Relaxed structures: P63/mmc MoSe2(0001) on F-43m GaAs(110)

10 cells of MoSe2(0001) on 4 of GaAs(110), with [1-100] along [001]; the film is strained by −1.5% and −3.4% in the plane and +1.6% along its normal. The learned potential PET-MAD placed the film on the substrate, for up to three pairs of terminations. DFT then relaxed up to 6 Å on each side of the interface, with the rest of the substrate held and the rest of the film rigid, and the same atoms of each slab alone.

The strained slab of P63/mmc MoSe2(0001) alone (40 Mo and 80 Se atoms), relaxed in r2SCAN+rVV10:
120
Lattice="0 5.6497 0 -15.9798 0 0 0 0 38.4" pbc="T T F"
Se -13.141 2.66 7.526
Se -9.945 2.66 7.526
Se -6.75 2.66 7.526
Se -3.554 2.66 7.526
Se -0.358 2.66 7.526
Se -14.739 5.485 7.526
Se -11.543 5.485 7.526
Se -8.348 5.485 7.526
Se -5.152 5.484 7.526
Se -1.955 5.484 7.525
Mo -14.739 1.711 9.209
Mo -11.543 1.711 9.209
Mo -8.347 1.711 9.209
Mo -5.152 1.711 9.209
Mo -1.955 1.711 9.209
Mo -13.141 4.536 9.209
Mo -9.945 4.536 9.209
Mo -6.749 4.536 9.209
Mo -3.554 4.537 9.209
Mo -0.357 4.537 9.209
Se -13.141 2.66 10.894
Se -9.945 2.66 10.895
Se -6.749 2.66 10.894
Se -3.553 2.66 10.894
Se -0.358 2.66 10.894
Se -14.739 5.485 10.895
Se -11.543 5.485 10.895
Se -8.347 5.485 10.895
Se -5.151 5.485 10.895
Se -1.956 5.485 10.895
Se -14.742 1.724 14.177
Se -11.546 1.724 14.177
Se -8.35 1.724 14.177
Se -5.154 1.724 14.177
Se -1.958 1.724 14.177
Se -13.144 4.549 14.177
Se -9.948 4.549 14.177
Se -6.752 4.549 14.177
Se -3.556 4.549 14.177
Se -0.36 4.549 14.177
Mo -13.144 2.673 15.862
Mo -9.948 2.673 15.862
Mo -6.752 2.673 15.862
Mo -3.556 2.673 15.862
Mo -0.36 2.673 15.862
Mo -14.742 5.497 15.862
Mo -11.546 5.497 15.862
Mo -8.35 5.497 15.862
Mo -5.154 5.497 15.862
Mo -1.958 5.497 15.862
Se -14.741 1.724 17.548
Se -11.545 1.724 17.548
Se -8.349 1.724 17.548
Se -5.153 1.724 17.548
Se -1.957 1.724 17.548
Se -13.143 4.548 17.548
Se -9.947 4.548 17.548
Se -6.751 4.548 17.548
Se -3.555 4.548 17.548
Se -0.359 4.548 17.548
Se -13.146 2.664 20.85
Se -9.951 2.664 20.85
Se -6.755 2.664 20.85
Se -3.559 2.664 20.85
Se -0.363 2.664 20.85
Se -14.745 5.489 20.85
Se -11.549 5.489 20.85
Se -8.353 5.489 20.85
Se -5.157 5.489 20.85
Se -1.961 5.489 20.85
Mo -14.745 1.715 22.535
Mo -11.549 1.715 22.535
Mo -8.353 1.715 22.535
Mo -5.157 1.715 22.535
Mo -1.961 1.715 22.535
Mo -13.147 4.54 22.535
Mo -9.951 4.54 22.535
Mo -6.755 4.54 22.535
Mo -3.559 4.54 22.535
Mo -0.363 4.54 22.535
Se -13.146 2.664 24.22
Se -9.95 2.664 24.22
Se -6.754 2.664 24.22
Se -3.558 2.664 24.22
Se -0.362 2.664 24.22
Se -14.744 5.489 24.22
Se -11.548 5.489 24.22
Se -8.352 5.489 24.22
Se -5.156 5.489 24.22
Se -1.96 5.489 24.22
Se -14.739 1.736 27.521
Se -11.543 1.736 27.521
Se -8.347 1.736 27.521
Se -5.152 1.736 27.521
Se -1.955 1.736 27.521
Se -13.141 4.561 27.521
Se -9.945 4.561 27.521
Se -6.75 4.561 27.521
Se -3.554 4.561 27.521
Se -0.358 4.561 27.521
Mo -13.141 2.686 29.197
Mo -9.945 2.686 29.197
Mo -6.749 2.686 29.197
Mo -3.553 2.686 29.197
Mo -0.357 2.686 29.197
Mo -14.739 5.511 29.197
Mo -11.543 5.511 29.197
Mo -8.347 5.511 29.197
Mo -5.151 5.511 29.197
Mo -1.955 5.511 29.197
Se -14.737 1.738 30.879
Se -11.541 1.738 30.879
Se -8.345 1.738 30.879
Se -5.149 1.738 30.879
Se -1.953 1.738 30.879
Se -13.139 4.563 30.879
Se -9.943 4.563 30.879
Se -6.747 4.563 30.879
Se -3.551 4.563 30.879
Se -0.355 4.563 30.879
